Relaxed structures from a DFT study of AlI adsorbed on Cu(111)

They can include metastable forms and reference structures, such as a clean host or a free molecule. Learned potentials proposed many of the starting structures, and made any amorphous part.

A slab (AlCu64I), relaxed in rev-vdW-DF2 with the first 32 atoms held:
66
Lattice="10.2041 0 0 -5.102 8.837 0 0 0 25" pbc="T T F"
Cu 1.276 0.736 6
Cu 3.826 0.736 6
Cu 6.378 0.736 6
Cu 8.929 0.736 6
Cu 0 2.946 6
Cu 2.551 2.946 6
Cu 5.102 2.946 6
Cu 7.653 2.946 6
Cu -1.276 5.155 6
Cu 1.275 5.155 6
Cu 3.826 5.155 6
Cu 6.378 5.155 6
Cu -2.551 7.364 6
Cu 0 7.364 6
Cu 2.551 7.364 6
Cu 5.102 7.364 6
Cu 0 0 8.083
Cu 2.551 0 8.083
Cu 5.102 0 8.083
Cu 7.653 0 8.083
Cu -1.276 2.209 8.083
Cu 1.275 2.209 8.083
Cu 3.826 2.209 8.083
Cu 6.378 2.209 8.083
Cu -2.551 4.418 8.083
Cu 0 4.418 8.083
Cu 2.551 4.418 8.083
Cu 5.102 4.418 8.083
Cu -3.827 6.628 8.083
Cu -1.276 6.628 8.083
Cu 1.276 6.628 8.083
Cu 3.826 6.628 8.083
Cu 2.52 1.491 10.135
Cu 5.068 1.492 10.133
Cu 1.246 3.699 10.149
Cu 3.795 3.7 10.135
Cu 6.343 3.704 10.148
Cu -2.586 5.911 10.15
Cu -1.312 8.119 10.148
Cu -0.029 1.491 10.161
Cu 7.615 1.492 10.164
Cu -1.309 3.701 10.155
Cu -0.033 5.91 10.155
Cu 2.521 5.907 10.161
Cu 5.068 5.91 10.162
Cu -3.86 8.121 10.162
Cu 1.24 8.124 10.164
Cu 3.794 8.119 10.158
Cu 3.784 0.727 12.202
Cu 1.243 0.762 12.241
Cu 6.327 0.765 12.249
Cu 8.889 0.757 12.22
Cu -0.044 2.97 12.219
Cu 2.491 2.98 12.211
Cu 5.089 2.987 12.201
Cu 7.618 2.972 12.221
Cu -1.317 5.179 12.219
Cu 1.232 5.18 12.219
Cu 3.788 5.17 12.242
Cu 6.343 5.185 12.224
Cu -2.594 7.379 12.224
Cu -0.04 7.381 12.221
Cu 2.513 7.388 12.22
Cu 5.061 7.388 12.226
Al 3.812 2.218 14.098
I 3.803 2.225 16.579

A slab (AlCu64I), relaxed in rev-vdW-DF2 with the first 32 atoms held:
66
Lattice="10.2041 0 0 -5.102 8.837 0 0 0 25" pbc="T T F"
Cu 1.276 0.736 6
Cu 3.826 0.736 6
Cu 6.378 0.736 6
Cu 8.929 0.736 6
Cu 0 2.946 6
Cu 2.551 2.946 6
Cu 5.102 2.946 6
Cu 7.653 2.946 6
Cu -1.276 5.155 6
Cu 1.275 5.155 6
Cu 3.826 5.155 6
Cu 6.378 5.155 6
Cu -2.551 7.364 6
Cu 0 7.364 6
Cu 2.551 7.364 6
Cu 5.102 7.364 6
Cu 0 0 8.083
Cu 2.551 0 8.083
Cu 5.102 0 8.083
Cu 7.653 0 8.083
Cu -1.276 2.209 8.083
Cu 1.275 2.209 8.083
Cu 3.826 2.209 8.083
Cu 6.378 2.209 8.083
Cu -2.551 4.418 8.083
Cu 0 4.418 8.083
Cu 2.551 4.418 8.083
Cu 5.102 4.418 8.083
Cu -3.827 6.628 8.083
Cu -1.276 6.628 8.083
Cu 1.276 6.628 8.083
Cu 3.826 6.628 8.083
Cu -3.856 8.121 10.149
Cu -1.307 8.119 10.111
Cu -0.029 1.489 10.162
Cu 2.519 1.487 10.15
Cu 5.07 1.49 10.152
Cu 7.617 1.493 10.159
Cu -1.311 3.703 10.16
Cu 1.241 3.7 10.157
Cu 3.795 3.7 10.157
Cu 6.345 3.701 10.154
Cu -2.582 5.91 10.151
Cu -0.039 5.912 10.153
Cu 2.516 5.911 10.156
Cu 5.071 5.909 10.157
Cu 1.238 8.124 10.153
Cu 3.793 8.121 10.157
Cu 1.246 0.753 12.247
Cu 3.79 0.793 12.204
Cu 6.332 0.758 12.242
Cu 8.889 0.76 12.219
Cu -0.041 2.968 12.219
Cu 2.51 2.973 12.22
Cu 5.066 2.976 12.224
Cu 7.613 2.969 12.224
Cu -1.317 5.184 12.241
Cu 1.239 5.174 12.22
Cu 3.787 5.177 12.222
Cu 6.333 5.17 12.224
Cu -2.619 7.367 12.202
Cu -0.018 7.375 12.21
Cu 2.516 7.386 12.22
Cu 5.057 7.386 12.22
Al -1.342 8.135 14.098
I -1.337 8.122 16.579

A slab (AlCu64I), relaxed in rev-vdW-DF2 with the first 32 atoms held:
66
Lattice="10.2041 0 0 -5.102 8.837 0 0 0 25" pbc="T T F"
Cu 1.276 0.736 6
Cu 3.826 0.736 6
Cu 6.378 0.736 6
Cu 8.929 0.736 6
Cu 0 2.946 6
Cu 2.551 2.946 6
Cu 5.102 2.946 6
Cu 7.653 2.946 6
Cu -1.276 5.155 6
Cu 1.275 5.155 6
Cu 3.826 5.155 6
Cu 6.378 5.155 6
Cu -2.551 7.364 6
Cu 0 7.364 6
Cu 2.551 7.364 6
Cu 5.102 7.364 6
Cu 0 0 8.083
Cu 2.551 0 8.083
Cu 5.102 0 8.083
Cu 7.653 0 8.083
Cu -1.276 2.209 8.083
Cu 1.275 2.209 8.083
Cu 3.826 2.209 8.083
Cu 6.378 2.209 8.083
Cu -2.551 4.418 8.083
Cu 0 4.418 8.083
Cu 2.551 4.418 8.083
Cu 5.102 4.418 8.083
Cu -3.827 6.628 8.083
Cu -1.276 6.628 8.083
Cu 1.276 6.628 8.083
Cu 3.826 6.628 8.083
Cu 3.794 3.705 10.15
Cu 6.342 3.702 10.111
Cu 5.066 5.908 10.15
Cu -0.038 1.495 10.157
Cu 2.517 1.493 10.157
Cu 5.068 1.493 10.152
Cu 7.611 1.495 10.153
Cu -1.316 3.708 10.153
Cu 1.239 3.705 10.157
Cu -2.586 5.911 10.151
Cu -0.039 5.913 10.16
Cu 2.519 5.91 10.162
Cu -3.861 8.12 10.157
Cu -1.311 8.121 10.154
Cu 1.237 8.124 10.16
Cu 3.789 8.121 10.157
Cu 1.231 0.762 12.223
Cu 3.776 0.755 12.224
Cu 6.33 0.769 12.242
Cu 8.886 0.759 12.22
Cu -0.041 2.971 12.22
Cu 2.5 2.971 12.22
Cu 5.029 2.951 12.203
Cu 7.629 2.96 12.212
Cu -1.327 5.18 12.242
Cu 1.23 5.182 12.219
Cu 3.792 5.175 12.248
Cu 6.336 5.215 12.203
Cu -2.592 7.399 12.224
Cu -0.046 7.391 12.224
Cu 2.505 7.39 12.219
Cu 5.055 7.396 12.22
Al 6.303 3.726 14.098
I 6.305 3.726 16.579

A slab (AlCu64I), relaxed in rev-vdW-DF2 with the first 32 atoms held:
66
Lattice="10.2041 0 0 -5.102 8.837 0 0 0 25" pbc="T T F"
Cu 1.276 0.736 6
Cu 3.826 0.736 6
Cu 6.378 0.736 6
Cu 8.929 0.736 6
Cu 0 2.946 6
Cu 2.551 2.946 6
Cu 5.102 2.946 6
Cu 7.653 2.946 6
Cu -1.276 5.155 6
Cu 1.275 5.155 6
Cu 3.826 5.155 6
Cu 6.378 5.155 6
Cu -2.551 7.364 6
Cu 0 7.364 6
Cu 2.551 7.364 6
Cu 5.102 7.364 6
Cu 0 0 8.083
Cu 2.551 0 8.083
Cu 5.102 0 8.083
Cu 7.653 0 8.083
Cu -1.276 2.209 8.083
Cu 1.275 2.209 8.083
Cu 3.826 2.209 8.083
Cu 6.378 2.209 8.083
Cu -2.551 4.418 8.083
Cu 0 4.418 8.083
Cu 2.551 4.418 8.083
Cu 5.102 4.418 8.083
Cu -3.827 6.628 8.083
Cu -1.276 6.628 8.083
Cu 1.276 6.628 8.083
Cu 3.826 6.628 8.083
Cu -1.312 3.688 10.143
Cu 3.793 3.704 10.147
Cu -2.587 5.909 10.143
Cu -0.035 5.909 10.143
Cu 2.517 5.913 10.146
Cu 5.066 5.912 10.147
Cu -3.863 8.123 10.141
Cu -1.31 8.121 10.145
Cu 1.245 8.125 10.141
Cu 3.791 8.121 10.146
Cu -0.038 1.502 10.162
Cu 2.519 1.49 10.154
Cu 5.066 1.49 10.153
Cu 7.62 1.504 10.161
Cu 1.23 3.7 10.168
Cu 6.353 3.697 10.17
Cu 8.883 0.743 12.2
Cu 1.238 0.757 12.21
Cu 3.785 0.765 12.23
Cu 6.329 0.759 12.208
Cu -0.023 2.955 12.247
Cu 2.521 2.971 12.213
Cu 5.047 2.973 12.213
Cu -1.319 5.181 12.163
Cu 1.248 5.197 12.209
Cu 3.783 5.181 12.213
Cu 6.316 5.198 12.213
Cu -2.621 7.401 12.214
Cu -0.013 7.404 12.211
Cu 2.515 7.391 12.216
Cu 5.052 7.392 12.216
Cu 7.587 2.954 12.253
Al -1.315 6.714 14.174
I -1.326 3.695 14.6

A slab (AlCu64I), relaxed in rev-vdW-DF2 with the first 32 atoms held:
66
Lattice="10.2041 0 0 -5.102 8.837 0 0 0 25" pbc="T T F"
Cu 1.276 0.736 6
Cu 3.826 0.736 6
Cu 6.378 0.736 6
Cu 8.929 0.736 6
Cu 0 2.946 6
Cu 2.551 2.946 6
Cu 5.102 2.946 6
Cu 7.653 2.946 6
Cu -1.276 5.155 6
Cu 1.275 5.155 6
Cu 3.826 5.155 6
Cu 6.378 5.155 6
Cu -2.551 7.364 6
Cu 0 7.364 6
Cu 2.551 7.364 6
Cu 5.102 7.364 6
Cu 0 0 8.083
Cu 2.551 0 8.083
Cu 5.102 0 8.083
Cu 7.653 0 8.083
Cu -1.276 2.209 8.083
Cu 1.275 2.209 8.083
Cu 3.826 2.209 8.083
Cu 6.378 2.209 8.083
Cu -2.551 4.418 8.083
Cu 0 4.418 8.083
Cu 2.551 4.418 8.083
Cu 5.102 4.418 8.083
Cu -3.827 6.628 8.083
Cu -1.276 6.628 8.083
Cu 1.276 6.628 8.083
Cu 3.826 6.628 8.083
Cu -0.034 1.492 10.148
Cu 2.517 1.479 10.131
Cu 3.788 3.699 10.131
Cu -2.584 5.913 10.146
Cu 5.075 5.917 10.137
Cu -3.859 8.122 10.143
Cu -1.31 8.122 10.147
Cu 5.062 1.498 10.158
Cu 7.618 1.494 10.152
Cu -1.312 3.701 10.153
Cu 1.237 3.718 10.155
Cu 6.34 3.703 10.152
Cu -0.025 5.91 10.166
Cu 2.511 5.915 10.153
Cu 1.249 8.114 10.163
Cu 3.783 8.111 10.167
Cu 1.224 0.75 12.211
Cu 3.777 0.762 12.225
Cu 6.331 0.773 12.215
Cu 8.884 0.77 12.21
Cu 2.468 2.924 12.167
Cu -0.058 2.963 12.216
Cu 5.071 2.978 12.236
Cu 7.61 2.972 12.217
Cu -1.33 5.178 12.211
Cu 3.821 5.198 12.162
Cu 6.343 5.183 12.227
Cu -2.594 7.389 12.212
Cu -0.061 7.401 12.202
Cu 5.076 7.404 12.197
Cu 1.222 5.163 12.26
Cu 2.51 7.412 12.259
Al 3.665 3.608 14.157
I 2.293 6.082 14.7
